Relaxed structures from a DFT study of Ru on Al's site in Al2O3 (R-3c)

They can include metastable forms and reference structures, such as a clean host or a free molecule. Learned potentials proposed many of the starting structures, and made any amorphous part.

A periodic cell (Al75O114Ru, charge -1), relaxed in HSE06:
190
Lattice="4.7596 10.9917 -4.3321 7.1393 -9.6178 -4.3321 -11.8989 -1.374 -4.3321" pbc="T T T"
Al -0.018 0.015 -11.057
Ru -2.38 1.374 -10.677
Al -0.002 -2.741 -10.594
Al 2.375 1.368 -10.583
O -3.105 -5.39 -9.748
O -0.92 -4.123 -9.748
O -3.109 -2.881 -9.742
O 1.651 -2.864 -9.742
O -0.727 -1.269 -9.748
O 4.043 -1.265 -9.743
O -3.397 -0.129 -9.687
O 1.503 -0.027 -9.747
O 6.219 0.003 -9.748
O -0.569 1.245 -9.687
O 4.032 1.261 -9.747
O 1.67 2.87 -9.742
O -3.173 3.007 -9.687
O -0.917 4.127 -9.748
O -3.108 5.437 -9.747
Al -4.761 -5.495 -8.906
Al -0.002 -5.494 -8.905
Al -2.375 -1.383 -8.903
Al 2.392 -1.38 -8.903
Al 7.135 -1.375 -8.9
Al -4.769 2.749 -8.903
Al 4.76 2.746 -8.906
Al 0.006 2.756 -8.903
Al -2.38 6.884 -8.903
Al -4.735 -8.235 -8.448
Al -2.383 -4.125 -8.425
Al 2.378 -4.123 -8.422
Al -4.759 -0.022 -8.418
Al 0.019 0.012 -8.418
Al 4.764 0.003 -8.417
Al 9.514 -0.026 -8.448
Al -2.4 4.133 -8.418
Al 2.384 4.121 -8.425
Al -4.764 8.246 -8.417
O -6.379 -8.253 -7.696
O 10.321 1.407 -7.696
O 7.957 2.724 -7.696
O -3.828 -9.614 -7.585
O -1.645 -8.354 -7.581
O -4.016 -6.752 -7.59
O 0.728 -6.752 -7.588
O -6.215 -5.49 -7.578
O -1.456 -5.495 -7.581
O 3.301 -5.494 -7.588
O -4.031 -4.236 -7.579
O 0.727 -4.23 -7.579
O 5.487 -4.233 -7.586
O -6.419 -2.642 -7.57
O -1.651 -2.643 -7.58
O 3.109 -2.639 -7.579
O 7.866 -2.642 -7.581
O 0.927 -1.375 -7.576
O 5.68 -1.38 -7.585
O 10.439 -1.39 -7.59
O -6.414 -0.115 -7.576
O -1.649 -0.12 -7.58
O 3.118 -0.116 -7.57
O 7.867 -0.121 -7.585
O -4.039 1.488 -7.58
O 5.483 1.485 -7.578
O 3.305 2.749 -7.579
O -6.223 2.751 -7.58
O -1.451 2.753 -7.58
O 0.734 4.014 -7.58
O 5.475 4.02 -7.59
O -6.413 5.609 -7.579
O -1.652 5.612 -7.576
O 3.107 5.609 -7.581
O -3.838 6.88 -7.57
O 0.92 6.867 -7.579
O -6.407 8.128 -7.578
O -1.649 8.134 -7.579
O -4.024 9.731 -7.585
O -3.847 -1.396 -7.544
O 0.753 1.488 -7.544
O -4.045 4.03 -7.544
Al 2.383 -6.871 -6.75
Al -2.38 1.374 -6.764
Al -7.143 -6.893 -6.724
Al -2.376 -6.87 -6.736
Al -4.765 -2.757 -6.73
Al 9.517 -2.751 -6.736
Al -0.002 -2.745 -6.739
Al 4.761 -2.75 -6.735
Al -7.136 1.374 -6.739
Al 2.391 1.374 -6.73
Al 7.161 1.382 -6.724
Al -4.765 5.506 -6.73
Al -0.001 5.493 -6.739
Al 4.758 5.499 -6.736
Al -2.379 9.62 -6.735
Al 2.38 -9.613 -6.26
Al -4.764 -5.501 -6.261
Al 0 -5.493 -6.26
Al 4.763 -5.498 -6.26
Al -7.14 -1.372 -6.256
Al -2.388 -1.376 -6.26
Al 2.378 -1.375 -6.256
Al 7.137 -1.367 -6.251
Al -9.517 2.746 -6.26
Al 0.006 2.742 -6.26
Al 4.766 2.746 -6.261
Al -4.757 2.756 -6.26
Al -2.378 6.869 -6.256
Al 2.377 6.869 -6.26
Al 7.147 6.868 -6.251
O 1.627 -8.122 -5.45
O 6.431 -5.592 -5.45
O 3.841 9.592 -5.45
O 4.034 -9.737 -5.444
O 6.416 -8.126 -5.444
O -0.918 -6.864 -5.416
O 3.829 -6.868 -5.444
O -3.108 -5.605 -5.416
O 1.649 -5.598 -5.421
O -5.484 -4.008 -5.41
O -0.73 -4.011 -5.415
O 4.032 -4.013 -5.416
O -3.301 -2.753 -5.406
O -8.066 -2.736 -5.411
O 1.455 -2.749 -5.415
O 6.215 -2.749 -5.415
O -10.251 -1.485 -5.416
O -5.494 -1.488 -5.408
O -0.73 -1.488 -5.417
O 4.023 -1.495 -5.411
O -7.868 0.114 -5.415
O -3.11 0.113 -5.419
O 1.656 0.108 -5.408
O 6.364 0.086 -5.415
O -10.432 1.371 -5.421
O -5.683 1.377 -5.417
O -0.922 1.372 -5.419
O 3.833 1.376 -5.41
O -7.868 2.637 -5.416
O -3.107 2.637 -5.419
O 1.654 2.64 -5.406
O 6.404 2.638 -5.416
O -5.493 4.235 -5.406
O -0.726 4.233 -5.417
O 4.029 4.233 -5.416
O -3.301 5.502 -5.408
O 1.458 5.495 -5.415
O 6.199 5.507 -5.41
O -0.727 6.757 -5.415
O 4.024 6.758 -5.416
O 1.644 8.349 -5.421
O 6.411 8.358 -5.415
Al 4.76 -8.244 -4.57
Al -2.38 -4.124 -4.573
Al 2.381 -4.117 -4.568
Al -9.516 -0.004 -4.568
Al -4.76 0 -4.576
Al 0 0 -4.576
Al 4.748 -0.007 -4.571
Al -2.38 4.122 -4.576
Al 2.382 4.122 -4.573
Al 4.761 8.245 -4.574
Al 2.36 -6.853 -4.116
Al 4.76 -2.753 -4.085
Al -4.757 -2.749 -4.09
Al -0.001 -2.748 -4.092
Al -7.138 1.375 -4.092
Al -2.38 1.374 -4.107
Al 2.38 1.376 -4.09
Al 0.001 5.495 -4.092
Al 4.758 5.5 -4.093
O 3.101 -5.378 -3.253
O -1.656 -2.863 -3.256
O 3.104 -2.855 -3.253
O -4.032 -1.264 -3.256
O 0.73 -1.262 -3.254
O -6.217 -0.002 -3.254
O -1.456 -0.001 -3.263
O -4.032 1.261 -3.263
O 0.731 1.262 -3.256
O -1.651 2.862 -3.263
O 0.928 4.12 -3.256
O 0.918 -4.118 -3.249
O 3.299 0.001 -3.247
O 3.112 2.859 -3.247
O 3.108 5.382 -3.249
Al -2.38 -1.371 -2.418
Al 2.378 -1.374 -2.403
Al -0.003 2.746 -2.418
Al -0.004 -0.002 -1.928

A periodic cell (Al75O114Ru, charge +1, net moment 2 μB), relaxed in HSE06:
190
Lattice="4.7596 10.9917 -4.3321 7.1393 -9.6178 -4.3321 -11.8989 -1.374 -4.3321" pbc="T T T"
Al 0.004 0 -11.092
Al 0.01 -2.759 -10.604
Al -2.376 1.384 -10.6
Al 2.382 1.372 -10.591
O -0.926 -4.125 -9.752
O -3.113 -2.866 -9.759
O -0.717 -1.262 -9.766
O -3.302 0.002 -9.756
O 1.462 -0.006 -9.75
O -0.924 4.119 -9.75
O -3.115 -5.386 -9.749
O 1.651 -2.861 -9.749
O 4.033 -1.263 -9.747
O 6.217 0 -9.748
O -0.725 1.259 -9.749
O 4.03 1.26 -9.746
O -3.108 2.86 -9.749
O 1.65 2.853 -9.747
O -3.11 5.383 -9.75
Al -2.368 -1.381 -9.02
Al -4.772 -5.5 -8.908
Al 0.002 -5.5 -8.91
Al 2.388 -1.382 -8.909
Al 7.138 -1.375 -8.911
Al 4.76 2.745 -8.904
Al -4.758 2.759 -8.908
Al 0 2.751 -8.908
Al -2.389 6.868 -8.904
Al 0.036 0.009 -8.452
Al -4.759 -8.243 -8.423
Al -2.392 -4.161 -8.446
Al 2.389 -4.128 -8.433
Al -4.782 0.029 -8.449
Al 4.757 -0.001 -8.424
Al 9.519 0 -8.431
Al -2.38 4.131 -8.43
Al 2.38 4.109 -8.422
Al -4.759 8.244 -8.425
O -3.837 -9.618 -7.584
O -6.41 -8.356 -7.582
O -1.654 -8.357 -7.58
O -4.032 -6.757 -7.581
O 0.726 -6.76 -7.58
O -6.218 -5.495 -7.584
O -1.458 -5.501 -7.581
O 3.304 -5.496 -7.582
O 0.741 -4.25 -7.59
O -4.031 -4.231 -7.58
O 5.488 -4.231 -7.583
O -1.607 -2.666 -7.635
O -6.422 -2.64 -7.585
O 3.102 -2.636 -7.582
O 7.867 -2.635 -7.586
O -3.857 -1.398 -7.604
O 0.911 -1.374 -7.578
O 5.68 -1.373 -7.581
O 10.441 -1.374 -7.585
O -6.408 -0.112 -7.581
O -1.657 -0.052 -7.623
O 3.104 -0.114 -7.58
O 7.869 -0.113 -7.584
O -4.03 1.483 -7.58
O 0.729 1.485 -7.581
O 5.487 1.483 -7.581
O 10.247 1.485 -7.584
O -6.216 2.747 -7.582
O 3.303 2.744 -7.58
O 8.063 2.748 -7.584
O -1.453 2.765 -7.584
O -4.03 4.008 -7.584
O 0.731 4.007 -7.58
O 5.488 4.007 -7.58
O -6.41 5.607 -7.585
O -1.652 5.61 -7.582
O 3.112 5.602 -7.583
O -3.838 6.87 -7.584
O 0.924 6.863 -7.573
O -6.41 8.129 -7.589
O -1.656 8.133 -7.58
O -4.032 9.729 -7.581
Al 0.058 -2.789 -6.751
Al 9.519 -2.752 -6.757
Al 7.137 1.374 -6.757
Al -7.141 -6.869 -6.743
Al -2.382 -6.876 -6.737
Al 2.377 -6.866 -6.736
Al -4.813 -2.789 -6.724
Al 4.756 -2.749 -6.743
Al -7.141 1.376 -6.737
Al -2.387 1.443 -6.732
Al 2.382 1.375 -6.737
Al -4.756 5.495 -6.745
Al -0.002 5.492 -6.736
Al 4.761 5.488 -6.734
Al -2.385 9.618 -6.735
Al -4.758 -5.51 -6.256
Al -0.002 -5.511 -6.258
Al 4.757 -5.495 -6.257
Al -7.147 -1.369 -6.257
Ru -2.365 -1.364 -6.316
Al 2.385 -1.365 -6.256
Al 7.127 -1.378 -6.269
Al -9.521 2.746 -6.259
Al 4.758 2.748 -6.259
Al -4.772 2.752 -6.256
Al 0.009 2.754 -6.258
Al -2.378 6.87 -6.258
Al 7.14 6.869 -6.257
Al 2.379 -9.615 -6.247
Al 2.377 6.867 -6.249
O 4.033 -9.73 -5.418
O 1.649 -8.131 -5.412
O 6.41 -8.132 -5.417
O -0.924 -6.874 -5.413
O 3.835 -6.868 -5.416
O -3.108 -5.62 -5.413
O 1.647 -5.608 -5.416
O 6.408 -5.609 -5.415
O -5.498 -4.022 -5.415
O -0.726 -3.998 -5.426
O 4.029 -4.009 -5.418
O -3.334 -2.812 -5.385
O -8.062 -2.747 -5.417
O 1.455 -2.747 -5.416
O 6.214 -2.748 -5.417
O -10.247 -1.486 -5.416
O -5.484 -1.493 -5.422
O -0.695 -1.468 -5.396
O 4.03 -1.485 -5.417
O -7.869 0.113 -5.415
O 1.651 0.116 -5.412
O 6.416 0.114 -5.411
O -3.159 0.174 -5.398
O -10.443 1.375 -5.414
O -5.69 1.377 -5.412
O -0.932 1.376 -5.419
O 3.84 1.373 -5.414
O -7.872 2.637 -5.415
O 1.653 2.635 -5.413
O 6.414 2.64 -5.418
O -3.112 2.654 -5.414
O -5.489 4.235 -5.419
O -0.727 4.234 -5.415
O 4.032 4.233 -5.415
O -3.303 5.499 -5.417
O 1.458 5.494 -5.413
O 6.216 5.497 -5.416
O -0.729 6.757 -5.417
O 4.03 6.758 -5.419
O 1.651 8.357 -5.42
O 6.411 8.356 -5.421
O 3.836 9.617 -5.421
Al 4.758 -8.242 -4.577
Al -2.367 -4.159 -4.554
Al 2.385 -4.129 -4.573
Al -9.52 0 -4.573
Al 4.758 -0.002 -4.575
Al -2.376 4.135 -4.572
Al 2.38 4.123 -4.573
Al 4.761 8.243 -4.58
Al -4.799 0.001 -4.548
Al 0.022 0.046 -4.538
Al 2.378 -6.871 -4.091
Al -4.77 -2.756 -4.067
Al 0.017 -2.766 -4.062
Al 4.752 -2.752 -4.098
Al -7.15 1.379 -4.09
Al -2.385 1.399 -4.067
Al 2.392 1.381 -4.089
Al 0.001 5.496 -4.092
Al 4.76 5.494 -4.092
O 3.108 -5.385 -3.251
O -1.648 -2.859 -3.26
O 3.103 -2.861 -3.254
O -4.032 -1.261 -3.255
O -1.461 0.006 -3.259
O 3.109 5.383 -3.251
O 0.925 -4.131 -3.248
O 0.727 -1.259 -3.249
O -6.223 0 -3.248
O 3.303 0.002 -3.249
O -4.037 1.266 -3.241
O 0.733 1.268 -3.246
O -1.647 2.867 -3.246
O 3.111 2.862 -3.248
O 0.924 4.123 -3.248
Al -2.381 -1.373 -2.41
Al 2.382 -1.374 -2.406
Al 0.002 2.755 -2.401
Al 0.001 0 -1.911

A periodic cell (Al75O114Ru, net moment 1 μB), relaxed in HSE06:
190
Lattice="4.7596 10.9917 -4.3321 7.1393 -9.6178 -4.3321 -11.8989 -1.374 -4.3321" pbc="T T T"
Al 0.001 0 -11.084
Al 0.004 -2.754 -10.598
Al -2.376 1.38 -10.598
Al 2.382 1.372 -10.591
O -3.114 -5.386 -9.75
O -0.924 -4.131 -9.761
O -3.11 -2.865 -9.768
O -0.723 -1.261 -9.768
O -3.306 0.003 -9.768
O 1.462 -0.004 -9.75
O -0.72 1.265 -9.761
O 1.65 -2.86 -9.749
O 4.033 -1.261 -9.748
O 6.217 0.001 -9.749
O 4.031 1.262 -9.747
O -3.108 2.858 -9.749
O 1.652 2.853 -9.747
O -0.924 4.119 -9.748
O -3.113 5.379 -9.746
Al -2.38 -1.374 -8.973
Al -4.767 -5.499 -8.904
Al 0.001 -5.495 -8.906
Al 2.386 -1.379 -8.904
Al 7.139 -1.375 -8.91
Al -0.001 2.748 -8.906
Al 4.759 2.748 -8.905
Al -4.758 2.755 -8.904
Al -2.39 6.865 -8.904
Al -4.759 -8.245 -8.424
Al -2.388 -4.148 -8.442
Al 2.381 -4.123 -8.424
Al -4.778 0.02 -8.442
Al 0.027 0.006 -8.442
Al 4.76 0.001 -8.424
Al 9.519 0 -8.434
Al -2.38 4.123 -8.424
Al 2.378 4.112 -8.423
Al -4.759 8.246 -8.423
O -3.835 -9.619 -7.585
O -6.411 -8.355 -7.584
O -1.653 -8.357 -7.58
O -4.032 -6.761 -7.581
O 0.726 -6.756 -7.579
O -6.218 -5.499 -7.585
O -1.459 -5.503 -7.584
O 3.303 -5.491 -7.577
O -4.032 -4.238 -7.583
O 0.734 -4.239 -7.582
O 5.49 -4.233 -7.581
O -1.604 -2.677 -7.647
O -6.418 -2.638 -7.582
O 3.112 -2.635 -7.585
O 7.867 -2.637 -7.587
O -3.895 -1.394 -7.647
O 0.926 -1.373 -7.583
O 5.682 -1.375 -7.584
O 10.442 -1.374 -7.589
O -6.415 -0.107 -7.584
O -1.639 -0.051 -7.647
O 3.111 -0.112 -7.581
O 7.868 -0.112 -7.589
O -4.033 1.488 -7.583
O 0.736 1.487 -7.584
O 5.488 1.487 -7.585
O 10.248 1.486 -7.589
O 3.304 2.746 -7.58
O 8.062 2.749 -7.587
O -6.218 2.75 -7.581
O -1.455 2.755 -7.582
O -4.033 4.012 -7.585
O 0.729 4.006 -7.579
O 5.488 4.01 -7.579
O -6.41 5.607 -7.584
O -1.655 5.605 -7.577
O 3.11 5.601 -7.581
O -3.839 6.87 -7.581
O 0.918 6.855 -7.56
O -6.41 8.131 -7.587
O -1.654 8.13 -7.579
O -4.03 9.73 -7.579
Al 9.519 -2.749 -6.752
Al 7.139 1.374 -6.752
Al -7.14 -6.87 -6.74
Al -2.382 -6.873 -6.736
Al 2.376 -6.863 -6.733
Al -4.778 -2.766 -6.729
Al 0.024 -2.756 -6.729
Al 4.76 -2.749 -6.74
Al -7.141 1.378 -6.736
Al -2.385 1.398 -6.729
Al 2.384 1.373 -6.736
Al -4.759 5.496 -6.74
Al -0.004 5.489 -6.733
Al 4.76 5.495 -6.737
Al -2.38 9.618 -6.737
Al 2.381 -9.612 -6.254
Al -4.761 -5.501 -6.254
Al -0.002 -5.498 -6.258
Al 4.76 -5.497 -6.257
Al -7.14 -1.371 -6.258
Ru -2.38 -1.374 -6.302
Al 2.385 -1.373 -6.254
Al 7.133 -1.374 -6.266
Al -9.522 2.747 -6.259
Al 0.003 2.747 -6.259
Al -4.763 2.751 -6.254
Al 4.76 2.75 -6.259
Al -2.379 6.87 -6.257
Al 2.374 6.868 -6.254
Al 7.139 6.87 -6.257
O 4.033 -9.73 -5.419
O 1.648 -8.131 -5.409
O 6.412 -8.133 -5.417
O -0.922 -6.872 -5.415
O 3.837 -6.867 -5.412
O -3.109 -5.626 -5.411
O 1.65 -5.61 -5.413
O 6.411 -5.61 -5.416
O -5.517 -4.028 -5.417
O -0.726 -4.009 -5.419
O 4.038 -4.012 -5.414
O -3.365 -2.851 -5.372
O 1.487 -2.764 -5.417
O -8.063 -2.746 -5.413
O 6.218 -2.747 -5.417
O -10.245 -1.484 -5.409
O -5.489 -1.488 -5.419
O -0.608 -1.489 -5.372
O 4.034 -1.486 -5.416
O -7.87 0.113 -5.415
O 1.667 0.119 -5.411
O 6.404 0.117 -5.429
O -3.166 0.218 -5.372
O -10.442 1.374 -5.415
O -5.697 1.384 -5.411
O -0.924 1.375 -5.419
O 3.843 1.378 -5.415
O -7.874 2.639 -5.415
O 1.653 2.637 -5.415
O 6.412 2.642 -5.418
O -3.11 2.67 -5.417
O -5.49 4.236 -5.416
O -0.726 4.234 -5.413
O 4.031 4.234 -5.415
O -3.304 5.502 -5.414
O 1.458 5.492 -5.409
O 6.215 5.496 -5.416
O -0.732 6.756 -5.412
O 4.03 6.757 -5.417
O 1.65 8.357 -5.419
O 6.414 8.354 -5.412
O 3.837 9.616 -5.419
Al 4.759 -8.243 -4.578
Al -2.37 -4.148 -4.56
Al 2.389 -4.129 -4.572
Al -9.519 0 -4.573
Al -4.787 0.004 -4.56
Al 0.018 0.021 -4.56
Al 4.76 -0.001 -4.574
Al -2.378 4.133 -4.572
Al 2.38 4.121 -4.573
Al 4.761 8.243 -4.578
Al 2.378 -6.871 -4.091
Al -4.765 -2.764 -4.079
Al 0.017 -2.745 -4.079
Al 4.758 -2.749 -4.092
Al -7.146 1.38 -4.091
Al -2.391 1.387 -4.079
Al 2.389 1.377 -4.091
Al 0.002 5.495 -4.091
Al 4.759 5.495 -4.092
O -1.65 -2.863 -3.254
O -4.034 -1.262 -3.254
O -1.455 0.002 -3.254
O 3.107 5.382 -3.252
O 3.109 -5.386 -3.249
O 0.926 -4.125 -3.246
O 3.113 -2.863 -3.245
O 0.744 -1.259 -3.228
O -6.223 0.002 -3.249
O 3.306 0.002 -3.247
O -4.041 1.273 -3.228
O 0.734 1.266 -3.249
O -1.65 2.863 -3.246
O 3.109 2.862 -3.248
O 0.922 4.121 -3.247
Al -2.38 -1.374 -2.417
Al 2.388 -1.374 -2.401
Al 0.001 2.748 -2.405
Al 0.004 -0.004 -1.922

A periodic cell (Al75O114Ru, net moment 1 μB), relaxed in HSE06:
190
Lattice="4.7596 10.9917 -4.3321 7.1393 -9.6178 -4.3321 -11.8989 -1.374 -4.3321" pbc="T T T"
Al 0.025 -0.008 -11.062
Al -0.002 -2.75 -10.591
Ru -2.379 1.374 -10.634
Al 2.385 1.375 -10.587
O -0.726 -1.261 -9.752
O 1.487 -0.016 -9.75
O -0.924 4.123 -9.752
O -3.11 5.418 -9.75
O -3.107 -5.391 -9.748
O -0.922 -4.124 -9.748
O -3.109 -2.878 -9.744
O 1.65 -2.862 -9.746
O 4.038 -1.264 -9.747
O -3.365 -0.103 -9.705
O 6.218 0.001 -9.75
O -0.608 1.259 -9.706
O 4.034 1.262 -9.749
O 1.667 2.868 -9.744
O -3.166 2.966 -9.705
Al -4.76 -5.496 -8.907
Al 0 -5.496 -8.906
Al -2.37 -1.4 -8.893
Al 2.389 -1.381 -8.905
Al 7.133 -1.377 -8.905
Al 4.76 2.747 -8.907
Al -4.787 2.752 -8.893
Al 0.018 2.769 -8.893
Al -2.378 6.881 -8.905
Al -4.733 -8.238 -8.443
Al -2.382 -4.132 -8.424
Al 2.378 -4.123 -8.424
Al -4.765 -0.016 -8.412
Al 0.017 0.003 -8.412
Al 4.758 -0.001 -8.425
Al 9.511 -0.026 -8.443
Al -2.391 4.135 -8.412
Al 2.389 4.125 -8.424
Al -4.758 8.243 -8.425
O -3.833 -9.617 -7.584
O -1.648 -8.356 -7.582
O -6.398 -8.295 -7.648
O -4.024 -6.757 -7.585
O 0.729 -6.756 -7.585
O -6.215 -5.489 -7.583
O -1.455 -5.498 -7.581
O 3.303 -5.495 -7.587
O -4.03 -4.238 -7.58
O 0.728 -4.233 -7.58
O 5.488 -4.233 -7.585
O -6.415 -2.638 -7.578
O -1.65 -2.643 -7.582
O 3.109 -2.638 -7.582
O 7.867 -2.639 -7.582
O -3.842 -1.389 -7.561
O 0.926 -1.376 -7.579
O 5.682 -1.377 -7.586
O 10.44 -1.381 -7.585
O -6.414 -0.113 -7.579
O -1.65 -0.115 -7.587
O 3.113 -0.115 -7.578
O 7.867 -0.116 -7.584
O 10.295 1.445 -7.648
O -4.034 1.486 -7.587
O 0.744 1.489 -7.561
O 5.481 1.484 -7.583
O 3.306 2.75 -7.58
O 8.004 2.728 -7.648
O -6.223 2.75 -7.582
O -1.455 2.75 -7.587
O -4.041 4.021 -7.561
O 0.734 4.014 -7.582
O 5.484 4.015 -7.585
O -6.414 5.609 -7.58
O -1.65 5.611 -7.579
O 3.109 5.61 -7.581
O -3.836 6.874 -7.578
O 0.923 6.869 -7.58
O -6.405 8.126 -7.583
O -1.649 8.133 -7.582
O -4.028 9.73 -7.586
Al 2.38 -6.87 -6.753
Al -2.375 -6.87 -6.737
Al -7.145 -6.845 -6.73
Al -4.763 -2.755 -6.734
Al 9.517 -2.752 -6.737
Al 0.001 -2.749 -6.738
Al 4.759 -2.748 -6.74
Al -7.14 1.374 -6.738
Al -2.379 1.374 -6.75
Al 2.388 1.374 -6.734
Al 7.121 1.356 -6.73
Al -4.763 5.503 -6.734
Al 0.001 5.496 -6.738
Al 4.758 5.499 -6.737
Al -2.379 9.617 -6.74
Al 2.373 -9.618 -6.266
Al -4.757 -5.497 -6.259
Al 0.001 -5.493 -6.26
Al 4.763 -5.49 -6.266
Al -7.139 -1.374 -6.258
Al -2.385 -1.376 -6.255
Al 2.379 -1.374 -6.258
Al 7.138 -1.379 -6.255
Al -9.517 2.746 -6.26
Al 0.005 2.744 -6.255
Al -4.758 2.754 -6.255
Al 4.759 2.75 -6.259
Al -2.379 6.869 -6.258
Al 2.378 6.869 -6.26
Al 7.136 6.873 -6.255
O 4.03 -9.735 -5.437
O 1.644 -8.127 -5.43
O 6.416 -8.131 -5.437
O -0.916 -6.866 -5.416
O 3.834 -6.866 -5.436
O -3.106 -5.607 -5.416
O 1.652 -5.602 -5.419
O 6.419 -5.605 -5.43
O -5.485 -4.01 -5.414
O -0.728 -4.01 -5.416
O 4.032 -4.011 -5.418
O -3.301 -2.751 -5.41
O 6.215 -2.751 -5.417
O -8.064 -2.742 -5.415
O 1.456 -2.747 -5.416
O -10.249 -1.486 -5.418
O -5.491 -1.488 -5.413
O -0.73 -1.487 -5.418
O 4.027 -1.491 -5.415
O -7.866 0.113 -5.416
O -3.109 0.113 -5.419
O 1.654 0.11 -5.413
O 6.383 0.094 -5.418
O -10.436 1.37 -5.419
O -5.682 1.375 -5.418
O -0.923 1.372 -5.419
O 3.836 1.376 -5.414
O -7.868 2.636 -5.416
O -3.107 2.636 -5.419
O 1.654 2.638 -5.41
O 6.411 2.633 -5.42
O -5.491 4.234 -5.41
O -0.727 4.233 -5.418
O 4.029 4.235 -5.416
O -3.302 5.499 -5.413
O 1.457 5.496 -5.416
O 6.202 5.506 -5.412
O -0.728 6.756 -5.416
O 4.025 6.761 -5.416
O 1.645 8.353 -5.419
O 6.41 8.358 -5.417
O 3.836 9.609 -5.43
Al 4.76 -8.244 -4.642
Al -2.379 -4.123 -4.574
Al 2.381 -4.115 -4.573
Al -9.513 -0.005 -4.573
Al -4.76 -0.001 -4.579
Al 0.001 0 -4.579
Al 4.749 -0.005 -4.573
Al -2.38 4.123 -4.579
Al 2.38 4.122 -4.574
Al 4.76 8.244 -4.575
Al 2.362 -6.85 -4.111
Al -4.758 -2.749 -4.092
Al 0 -2.748 -4.093
Al 4.76 -2.746 -4.093
Al -7.139 1.375 -4.093
Al -2.38 1.374 -4.102
Al 2.38 1.376 -4.092
Al 0.001 5.495 -4.093
Al 4.753 5.502 -4.092
O 3.106 -5.381 -3.252
O -1.652 -2.861 -3.253
O 3.106 -2.858 -3.254
O -4.032 -1.263 -3.255
O 0.729 -1.262 -3.253
O -6.217 -0.001 -3.253
O -1.457 0 -3.258
O 3.301 0.001 -3.25
O -4.031 1.262 -3.258
O 0.73 1.261 -3.255
O -1.651 2.86 -3.258
O 0.925 4.121 -3.253
O 0.921 -4.12 -3.25
O 3.109 2.86 -3.248
O 3.107 5.383 -3.249
Al -2.38 -1.375 -2.421
Al 2.381 -1.374 -2.408
Al 0.001 2.748 -2.421
Al 0.004 -0.006 -1.934
